Relaxed surfaces of Cs3Ga13As10 (R-3)

Miller indices refer to the conventional cell with roughly a = 15.2 Å, c = 18.8 Å. A slab's termination, or an adsorbate's site, needn't be the most stable one. Unless it was free, the lattice is the bulk crystal's, which may come from another functional.

A (21-31) slab (60 As, 18 Cs and 78 Ga atoms), relaxed in r2SCAN+rVV10 with the first 58 atoms held:
156
Lattice="10.7947 0 0 0.1494 24.1816 0 0 0 30.443" pbc="T T F"
Ga 1.37 15.961 12.602
Ga 9.646 15.993 12.616
Ga 7.472 0.367 13.009
Ga 3.449 0.257 13.064
Ga 8.796 22.445 13.215
As 5.451 7.286 13.278
Cs 10.903 19.369 13.263
As 2.244 22.349 13.278
As 5.458 11.81 13.369
Ga 4.23 18.844 13.463
As 6.846 18.81 13.542
As 2.037 2.184 13.591
As 8.879 2.243 13.631
Ga 3.311 5.973 13.912
Ga 7.568 5.997 13.944
Ga 10.835 8.342 14.168
Ga 7.43 13.078 14.236
Ga 3.441 13.013 14.307
Ga 5.503 0.227 14.405
As 0.075 10.908 14.518
As 2.839 16.939 14.498
As 8.205 16.968 14.503
As 0.174 23 14.483
Ga 5.392 9.499 14.596
Ga 7.603 20.894 14.694
Ga 0.06 1.384 14.833
Ga 3.614 20.83 14.765
Ga 3.326 3.728 15.057
Ga 7.583 3.753 15.088
As 2.015 7.483 15.37
As 8.857 7.542 15.41
As 4.198 15.098 15.459
Ga 6.813 15.063 15.538
As 5.585 22.097 15.631
As 5.443 2.44 15.723
As 8.799 11.558 15.723
Cs 0.14 14.539 15.738
Ga 2.248 11.462 15.786
Ga 7.445 9.469 15.937
Ga 3.423 9.359 15.992
Ga 1.398 17.914 16.385
Ga 9.673 17.946 16.399
As 2.132 20.28 16.631
As 8.934 20.287 16.654
Ga 0.15 21.753 16.726
Cs 8.106 0.072 16.922
Cs 5.43 6.06 16.935
Cs 5.563 18.188 16.884
Cs 2.887 24.176 16.898
Ga 0.049 2.495 17.094
As 2.059 3.961 17.166
As 8.862 3.968 17.188
Ga 1.321 6.302 17.421
Ga 9.596 6.334 17.434
Ga 7.571 14.889 17.827
Ga 3.548 14.779 17.883
Ga 8.746 12.786 18.034
Cs 0.059 9.709 18.082
Cs 10.767 4.742 8.246
As 1.992 7.89 8.411
As 5.487 17.006 8.352
Ga 7.775 10.216 8.478
As 5.498 21.339 8.514
Ga 8.687 7.982 8.628
As 2.001 11.953 8.592
As 9.032 12.19 8.585
As 6.664 4.189 8.691
Ga 3.271 9.959 8.675
Ga 4.274 4.24 9.222
Ga 3.775 15.604 9.301
Ga 7.167 15.63 9.353
As 2.771 2.365 9.632
As 8.136 2.444 9.597
Ga 5.568 9.909 9.55
As 10.822 20.716 9.608
Ga 5.481 19.149 9.714
Ga 7.155 22.548 9.717
As 0.067 8.556 9.801
Ga 3.814 22.502 9.775
Ga 7.419 6.223 9.859
Ga 3.38 6.465 9.883
Ga 0.094 11.157 9.94
Ga 10.881 18.281 9.872
Ga 3.325 13.266 10.169
Ga 7.632 13.322 10.221
As 2.112 17.105 10.502
As 8.861 17.118 10.549
Cs 10.785 0.073 10.61
Ga 6.773 0.654 10.626
As 4.21 0.615 10.67
As 5.481 7.591 10.776
As 5.486 12.074 10.904
Ga 2.137 21.111 10.94
As 8.843 21.153 11.009
Ga 3.461 19.044 11.149
Ga 7.48 19.056 11.125
Ga 1.327 3.371 11.52
Ga 9.536 3.402 11.528
As 2.032 5.761 11.81
As 8.828 5.761 11.825
Ga 0.05 7.225 11.935
Cs 5.564 3.565 12.226
Cs 2.741 9.672 12.164
Cs 8.186 9.769 12.214
Ga 0.084 12.188 12.251
As 2.12 13.628 12.333
Cs 5.477 15.642 12.287
As 8.887 13.642 12.356
As 2.224 12.681 18.083
As 5.529 21.832 18.121
As 5.454 2.198 18.204
Ga 4.207 9.256 18.325
As 6.797 9.207 18.378
As 2.15 16.707 18.389
As 8.954 16.775 18.435
Ga 3.447 20.458 18.751
Ga 7.621 20.487 18.777
Ga 0.159 22.826 18.996
Ga 7.55 3.264 19.134
Ga 3.461 3.432 19.171
Ga 5.577 14.718 19.235
As 0.106 1.167 19.258
As 2.862 7.322 19.311
As 0.155 13.32 19.26
As 8.147 7.347 19.356
Ga 7.513 11.31 19.593
Ga 0.156 15.895 19.554
Ga 5.253 24.058 19.56
Ga 3.672 11.277 19.657
Ga 3.54 18.172 19.902
Ga 7.546 18.204 19.938
Ga 6.625 5.432 19.979
As 2.245 22.103 20.162
As 8.888 22.091 20.198
Ga 2.482 1.469 20.426
As 4.175 5.511 20.444
Ga 7.591 24.164 20.391
As 8.965 1.869 20.635
As 5.571 12.552 20.582
As 5.544 16.879 20.605
Cs 0.284 4.797 20.737
Ga 1.207 8.532 20.993
Ga 0.132 11.566 21.091
Ga 0.135 17.442 21.518
As 8.843 10.589 21.588
Ga 3.685 23.738 21.575
Ga 9.455 8.1 21.661
As 2.268 10.677 21.656
Ga 1.366 20.478 21.657
Cs 2.932 14.573 21.821
Cs 8.153 14.607 21.834
Ga 9.768 20.482 21.805
Cs 5.569 8.947 21.936
As 2.318 18.354 22.12
Cs 5.522 20.426 22.125
As 8.755 18.363 22.166

A (12-32) slab (60 As, 18 Cs and 78 Ga atoms), relaxed in r2SCAN+rVV10 with the first 64 atoms held:
156
Lattice="15.3011 0 0 0.0702 18.668 0 0 0 30.1206" pbc="T T F"
Ga 2.364 8.86 12.542
As 13.05 18.223 12.593
Cs 3.918 1.565 12.847
As 11.543 1.564 12.847
As 0.074 2.784 12.846
Ga 0.116 12.143 12.772
Ga 0.024 0.341 12.945
As 0.067 9.699 12.871
As 3.899 10.92 12.87
Cs 11.523 10.918 12.87
As 2.462 12.928 13.124
Ga 13.077 3.624 13.175
Ga 3.268 5.073 13.649
Ga 12.186 14.41 13.582
As 5.813 4.695 13.94
As 7.705 1.193 14.007
Cs 9.644 4.73 13.964
As 8.645 8.223 14.015
Ga 7.68 10.561 14.045
Cs 5.853 14.015 14.001
As 9.671 14.002 13.964
Ga 6.902 17.554 14.081
As 2.843 7.368 14.447
As 12.555 7.386 14.506
Ga 12.593 16.642 14.514
Ga 3.032 16.764 14.535
Ga 1.501 3.62 14.706
As 13.993 12.898 14.72
Ga 10.033 1.192 14.889
Ga 5.39 10.428 14.912
Ga 14.491 8.862 15.024
Ga 1.108 18.151 15.008
Ga 6.753 6.787 15.113
Ga 8.671 16.076 15.096
Ga 13.059 5.078 15.232
Ga 2.472 14.51 15.209
Ga 6.29 2.65 15.414
As 9.169 12.04 15.4
Ga 4.829 8.174 15.585
Ga 10.57 8.297 15.607
As 10.607 17.552 15.614
As 5.018 17.571 15.673
Ga 0.96 7.384 16.04
As 0.086 5.077 16.114
Cs 2.008 10.924 16.12
Ga 0.181 14.378 16.076
As 14.517 16.715 16.106
Cs 13.448 1.54 16.156
As 1.978 1.575 16.181
As 13.491 10.937 16.157
Ga 4.523 1.197 16.471
Ga 10.977 10.529 16.539
Ga 10.015 2.646 16.946
As 5.399 12.01 16.997
Ga 7.767 5.929 17.175
As 7.795 15.239 17.249
As 7.717 3.486 17.275
Cs 3.873 4.705 17.274
As 11.549 4.706 17.273
Ga 7.745 12.796 17.349
As 3.963 14.019 17.251
Cs 11.639 14.02 17.25
As 10.113 6.715 17.527
Ga 5.497 16.079 17.578
As 5.236 5.874 8.028
As 7.735 9.145 8.272
Cs 3.646 16.735 8.338
As 3.884 7.852 8.512
Ga 7.314 6.857 8.783
Cs 1.802 10.776 8.987
Ga 5.526 9.547 9.137
As 0.097 7.5 9.435
As 13.461 10.87 9.439
As 0.971 14.193 9.41
As 2.049 1.46 9.473
Cs 13.617 1.579 9.558
Ga 11.08 11.231 9.637
Ga 4.464 1.97 9.659
As 10.326 13.578 9.744
As 4.872 13.607 9.895
Ga 4.959 4.394 9.968
Ga 14.885 5.308 10.126
As 6.282 0.346 10.171
Ga 9.115 9.769 10.217
Ga 10.586 4.257 10.386
Ga 8.673 5.783 10.525
Ga 2.349 7.426 10.474
Ga 14.432 12.877 10.626
Ga 1.183 3.498 10.708
Ga 0.302 16.097 10.667
Ga 5.388 11.394 10.821
Ga 10.039 1.975 10.853
Ga 13.937 8.896 10.895
Ga 6.637 14.861 10.917
Ga 12.276 14.029 11.043
As 1.544 18.245 11.036
Ga 2.839 14.382 11.102
As 2.981 5.109 11.22
As 12.659 5.139 11.242
Ga 13.197 16.223 11.171
Cs 9.609 17.091 11.421
Ga 7.69 1.859 11.626
Ga 8.706 13.497 11.574
As 6.831 4.258 11.667
As 7.733 11.249 11.702
As 5.759 17.154 11.733
As 9.639 7.776 11.774
Cs 5.71 7.743 11.938
Ga 12.202 7.462 12.01
Ga 3.265 16.656 12.108
Ga 4.596 8.282 18.012
Ga 10.96 17.476 18.11
Cs 2.151 17.196 18.183
As 13.523 17.162 18.346
As 2.102 7.784 18.388
As 0.128 13.689 18.419
As 0.96 2.012 18.453
Ga 0.101 4.411 18.494
Ga 14.456 11.441 18.547
Cs 13.554 7.848 18.699
As 10.433 1.131 18.879
As 4.81 1.161 18.901
Ga 9.965 8.715 18.95
Ga 5.022 10.557 19.019
As 6.317 6.694 19.084
Ga 10.886 10.909 19.078
Ga 1.224 10.077 19.204
Ga 9.225 16.042 19.225
Ga 13.053 4.295 19.268
Ga 2.473 13.544 19.299
Ga 6.608 2.772 19.413
Ga 7.56 8.841 19.453
Ga 8.731 12.061 19.495
Ga 14.419 0.487 19.596
Ga 5.512 17.512 19.646
Ga 12.506 2.013 19.735
As 1.51 5.924 19.949
Ga 14.047 15.17 19.903
Ga 8.208 0.962 19.995
Ga 2.833 1.876 20.152
As 2.989 11.331 20.225
As 12.837 11.36 20.376
Ga 3.327 4.301 20.462
Ga 12.082 13.707 20.484
Cs 9.476 4.691 20.563
As 5.742 4.81 20.648
As 6.89 10.745 20.711
As 9.701 14.068 20.681
As 7.765 17.438 20.685
Ga 2.335 15.391 20.984
Cs 6.059 14.162 21.134
Ga 0.547 18.081 21.338
As 3.977 17.086 21.608
Cs 4.216 8.203 21.782
As 0.127 15.793 21.849
As 2.555 0.396 22.093

A (10-11) slab (20 As, 6 Cs and 26 Ga atoms), relaxed in r2SCAN+rVV10 with the first 16 atoms held:
52
Lattice="10.7947 0 0 -0.0498 10.7946 0 0 0 27.2296" pbc="T T F"
As 1.933 2.046 11.662
As 8.735 2.023 11.666
As 8.708 8.825 11.689
As 1.866 8.888 11.724
Ga 7.468 0.035 12.408
Ga 3.212 0.075 12.416
Cs 5.364 2.763 13.643
Ga 9.474 3.305 13.641
Ga 1.199 3.332 13.663
As 8.006 5.438 13.659
As 2.639 5.456 13.684
Ga 1.171 7.588 13.702
Ga 9.447 7.562 13.68
Cs 5.281 8.131 13.7
Ga 7.483 0.025 14.927
Ga 3.227 0.064 14.935
Cs 2.535 0.163 7.868
As 8.674 6.67 8.125
As 10.771 2.822 8.244
As 2.097 4.101 8.216
As 10.75 7.994 8.263
Ga 8.902 4.3 8.658
Ga 1.781 6.466 8.702
As 5.323 1.978 9.51
Ga 5.37 8.644 9.919
Ga 7.462 7.398 10.129
Ga 7.24 3.345 10.221
Ga 3.288 7.56 10.243
Ga 10.729 1.32 10.303
Ga 3.406 3.437 10.264
Ga 10.669 9.543 10.318
As 5.346 0.089 11.09
Cs 10.72 5.439 11.142
Ga 4.048 5.52 11.436
As 6.665 5.435 11.563
As 1.884 2.055 15.663
As 8.75 2.057 15.712
As 1.827 8.879 15.707
As 8.812 8.877 15.735
Ga 6.651 5.31 15.847
As 3.969 5.364 15.793
As 5.344 0.117 16.468
Ga 10.743 0.752 16.583
Cs 10.74 5.38 16.553
Ga 3.581 7.621 16.705
Ga 7.025 7.572 16.667
Ga 6.839 3.093 16.931
Ga 3.701 3.048 16.966
Ga 0.019 9.134 17.582
As 5.304 8.833 17.849
Ga 5.269 1.874 18.438
Cs 8.076 10.743 19.085

A (10-10) slab (60 As, 18 Cs and 78 Ga atoms), relaxed in r2SCAN+rVV10:
156
Lattice="15.2307 0 0 0 18.783 0 0 0 30.1513" pbc="T T F"
As 0.058 3.349 8.243
Cs 3.909 4.317 8.285
As 11.256 4.852 8.613
Ga 12.976 3.111 8.798
Ga 0.067 5.683 8.752
Ga 13.001 6.536 9.088
As 3.241 8.212 9.119
Cs 5.86 17.225 9.205
As 7.604 13.729 9.355
As 9.444 17.269 9.447
As 5.638 7.785 9.463
Cs 9.3 7.849 9.539
As 6.758 1.869 9.564
Ga 11.846 17.392 9.614
Ga 14.004 15.87 9.847
As 2.889 1.17 9.888
Ga 14.678 12.453 9.973
As 12.405 1.138 10.072
Ga 7.496 4.055 10.073
Ga 8.115 11.503 10.1
Ga 1.541 6.794 10.299
Ga 12.649 10.8 10.264
Ga 0.923 2.588 10.515
Ga 2.827 10.156 10.469
As 9.949 4.315 10.631
Ga 8.528 0.466 10.729
Ga 6.477 9.757 10.753
Ga 5.72 13.664 10.801
Ga 9.093 15.192 10.796
As 12.866 8.287 10.915
Ga 6.142 5.889 11.034
As 10.374 11.329 11.135
Ga 4.856 1.923 11.22
Ga 2.214 18.146 11.249
Ga 10.41 1.93 11.252
As 4.729 11.41 11.268
Ga 14.34 1.169 11.597
As 15.144 17.545 11.601
As 1.94 4.696 11.732
Ga 0.048 8.198 11.676
As 0.807 10.617 11.712
As 13.323 14.046 11.694
Cs 1.936 14.23 11.721
Ga 10.799 13.678 11.894
As 4.37 4.267 12.037
Cs 13.224 4.669 12.064
Ga 9.832 5.833 12.666
Ga 5.365 15.23 12.696
As 7.688 15.954 12.813
Ga 7.574 6.662 12.872
Cs 3.881 7.744 12.934
As 11.398 7.838 12.894
As 7.567 9.098 12.88
Cs 11.363 17.141 12.948
Ga 7.672 18.386 12.862
As 3.839 17.275 12.958
Ga 5.439 0.499 13.14
Ga 9.899 9.921 13.119
As 10.9 1.967 13.72
Ga 4.379 11.363 13.71
As 13.344 1.57 13.964
Cs 1.937 1.672 14.003
As 15.21 7.413 14
As 1.862 10.957 13.961
Cs 13.337 10.967 14.005
As 14.281 14.45 13.963
Ga 15.115 16.804 13.951
Ga 0.889 5.092 14.085
As 10.435 13.67 14.391
Ga 4.887 4.279 14.531
Ga 10.449 4.318 14.507
As 4.781 13.697 14.539
Ga 8.983 0.466 14.711
Ga 6.197 9.927 14.75
As 2.283 16.836 14.839
Ga 6.766 5.789 14.989
Ga 12.921 7.419 14.962
Ga 8.515 15.125 14.964
Ga 14.331 3.658 15.187
Ga 9.925 11.364 15.19
Ga 0.849 12.994 15.163
As 5.332 1.947 15.312
Ga 1.418 8.856 15.402
Ga 13.863 18.317 15.441
As 2.834 5.086 15.612
Ga 2.728 14.504 15.62
Ga 12.397 14.465 15.644
As 12.411 5.113 15.76
Cs 9.51 7.816 16.146
Ga 6.726 13.691 16.067
Cs 5.678 17.111 16.148
Ga 7.731 1.979 16.2
As 8.565 4.333 16.189
As 5.753 7.825 16.19
As 7.636 11.37 16.152
As 9.502 17.213 16.187
Ga 3.237 7.42 16.442
As 11.946 16.816 16.431
Ga 12.947 8.862 17.032
Ga 2.176 18.284 17.011
As 3.777 1.508 17.193
Cs 11.483 1.642 17.204
Cs 3.734 11.039 17.217
Ga 15.174 0.397 17.289
As 15.158 2.829 17.338
As 0.048 9.685 17.271
As 11.448 10.945 17.257
Ga 0.041 12.121 17.279
Ga 2.25 3.553 17.456
Ga 13.014 12.95 17.485
Cs 9.622 14.114 18.087
As 3.245 14.516 18.114
Ga 12.047 5.105 18.258
Cs 5.679 4.553 18.43
As 6.808 8.165 18.44
As 5.675 14.087 18.42
As 7.702 1.238 18.55
As 9.523 4.737 18.457
Ga 7.567 10.585 18.475
Ga 8.506 17.614 18.554
Ga 5.401 0.637 18.902
As 2.886 7.373 18.884
Ga 2.76 16.86 18.932
Ga 12.436 16.853 18.9
As 12.472 7.454 19.016
Ga 1.473 12.894 19.117
As 9.98 10.496 19.236
Ga 13.753 3.591 19.355
Ga 1.896 5.119 19.351
Ga 1.138 9.026 19.399
Ga 14.318 18.317 19.422
As 12.897 14.468 19.521
Ga 6.693 16.195 19.637
Ga 4.789 8.627 19.683
Ga 10.197 7.983 19.888
Ga 6.075 11.989 19.853
Ga 14.731 7.28 20.051
Ga 0.12 14.728 20.079
As 10.441 17.645 20.079
Ga 8.168 6.33 20.178
Ga 8.842 2.913 20.305
As 4.727 17.613 20.263
Ga 11 1.391 20.538
Cs 13.546 10.934 20.613
As 0.857 16.914 20.588
As 13.402 1.514 20.704
As 1.978 10.998 20.689
As 0.011 5.054 20.796
Cs 1.755 1.558 20.947
As 4.374 10.571 21.032
Ga 9.845 12.247 21.063
Ga 7.548 13.1 21.399
Ga 9.87 15.672 21.353
As 11.59 13.931 21.538
Cs 3.707 14.466 21.866
As 7.557 15.434 21.909

A (3-2-12) slab (60 As, 18 Cs and 78 Ga atoms), relaxed in r2SCAN+rVV10 with the first 52 atoms held:
156
Lattice="15.3011 0 0 -0.0702 18.668 0 0 0 29.0608" pbc="T T F"
Ga 5.409 9.773 12.593
Ga 10.122 0.494 12.678
Ga 7.762 18.299 12.84
As 3.899 7.724 12.919
Cs 11.523 7.723 12.917
As 7.736 8.94 12.884
As 7.705 15.855 12.925
Cs 3.918 17.073 12.892
As 11.543 17.072 12.891
Ga 7.68 6.497 12.969
Ga 5.39 5.634 13.132
Ga 10.033 15.022 13.216
Ga 4.523 13.531 13.746
Ga 10.977 4.132 13.765
As 13.491 4.628 14.024
Cs 2.008 4.659 13.999
Ga 0.116 8.222 14.04
As 1.978 13.93 14.006
Cs 13.448 13.942 13.965
As 0.074 17.477 14.042
Ga 1.021 1.118 14.118
Ga 14.403 10.451 14.167
Ga 4.942 1.855 14.459
As 4.904 11.222 14.53
As 10.494 11.272 14.494
Ga 10.683 1.875 14.582
As 9.169 5.708 14.815
Ga 6.29 15.009 14.766
As 2.462 8.15 14.898
Ga 13.077 17.445 14.943
Ga 8.61 9.775 15.036
As 6.867 0.377 15.056
Ga 14.552 2.566 15.177
As 0.995 11.963 15.157
As 5.399 4.191 15.315
Ga 10.015 13.563 15.27
As 13.993 6.633 15.399
Ga 1.501 15.999 15.447
Ga 12.48 10.465 15.632
As 2.957 1.118 15.683
As 12.669 1.069 15.72
Ga 2.919 10.485 15.754
Ga 8.759 1.889 16.047
Ga 6.841 11.222 16.095
Ga 7.745 4.119 16.173
Cs 5.853 7.682 16.214
As 9.671 7.713 16.189
As 7.717 13.531 16.171
As 5.813 17.079 16.207
Cs 9.644 17.067 16.248
Ga 12.186 8.208 16.448
Ga 3.268 17.478 16.467
As 0.296 2.802 8.254
As 15.214 9.351 8.276
Cs 11.457 11.013 8.34
Cs 4.014 1.993 8.364
Ga 2.527 12.565 8.444
As 11.482 1.273 8.476
As 3.94 10.655 8.523
Ga 13.212 2.987 8.622
Ga 0.287 11.674 8.676
Ga 15.289 0.538 8.943
Ga 13.032 18.196 9.013
Cs 5.936 7.748 9.237
Ga 2.199 9.094 9.165
As 9.63 7.725 9.548
As 7.749 11.159 9.455
Ga 12.479 14.393 9.545
Cs 9.513 16.982 9.49
As 5.867 17.166 9.492
Ga 3.501 16.591 9.63
Ga 12.032 7.32 9.673
As 2.804 5.141 9.789
Ga 6.842 4.352 10.041
As 12.575 4.924 10.049
Ga 2.922 14.286 10.04
Ga 8.346 13.333 10.246
Ga 7.815 2.184 10.28
Ga 14.004 8.78 10.312
As 1.577 18.161 10.415
Ga 1.004 3.616 10.544
Ga 5.469 11.177 10.489
As 10.173 1.882 10.589
As 14.397 12.76 10.569
As 8.76 5.776 10.802
Ga 6.676 15.096 10.776
Ga 2.335 7.256 10.891
As 12.982 16.569 10.916
Ga 9.138 9.807 11.012
As 6.287 0.404 11.056
Ga 4.657 4.391 11.149
As 10.606 13.606 11.227
Ga 10.613 4.239 11.35
As 4.874 13.502 11.296
Ga 1.011 14.3 11.582
Ga 14.489 4.972 11.661
Ga 0.053 16.569 11.75
As 2.051 1.538 11.777
As 0.034 7.281 11.783
As 13.455 10.828 11.785
Ga 4.567 2.087 12.019
Ga 10.915 11.275 12.041
Cs 13.441 1.482 12.056
Cs 2.069 10.837 12.052
Ga 13.061 15.973 17.009
Cs 3.834 13.792 17.141
Cs 11.761 4.607 17.163
Ga 2.464 6.744 17.196
As 0.07 3.418 17.344
As 3.992 4.674 17.339
Ga 0.131 5.873 17.281
Ga 0.027 12.698 17.331
As 11.563 13.911 17.342
As 0.107 15.144 17.299
Ga 2.429 2.73 17.485
Ga 13.055 11.743 17.602
Ga 12.263 1.088 18.187
Ga 3.371 10.305 18.2
As 9.702 1.411 18.369
As 5.832 10.869 18.433
Cs 5.801 1.592 18.457
As 7.696 4.972 18.489
Ga 7.704 14.407 18.466
Ga 6.965 16.77 18.547
Ga 8.76 7.211 18.581
Cs 9.585 10.854 18.623
Ga 12.394 8.153 18.916
As 2.911 17.459 18.939
As 12.613 17.445 18.962
As 1.603 11.901 19.098
Ga 3.355 8.073 19.178
Ga 1.992 1.058 19.274
Ga 13.963 2.555 19.268
As 10.101 14.302 19.3
As 14.26 6.539 19.41
Ga 6.734 8.579 19.374
Ga 15.203 10.117 19.421
Ga 1.185 15.763 19.449
Ga 9.405 3.618 19.54
Ga 10.414 16.666 19.57
Ga 0.996 7.903 19.661
Ga 5.359 4.89 19.754
As 12.889 10.482 19.794
As 8.621 18.281 19.753
As 6.341 12.813 19.888
Ga 4.974 16.569 19.93
Ga 14.852 17.535 20.131
As 10.498 7.413 20.318
Ga 4.405 14.205 20.447
Ga 11.174 5.139 20.462
As 5.141 7.294 20.571
As 13.534 4.582 20.719
As 2.016 13.744 20.693
Cs 13.529 13.832 20.744
As 0.111 1.135 20.757
Cs 1.891 4.618 21.078
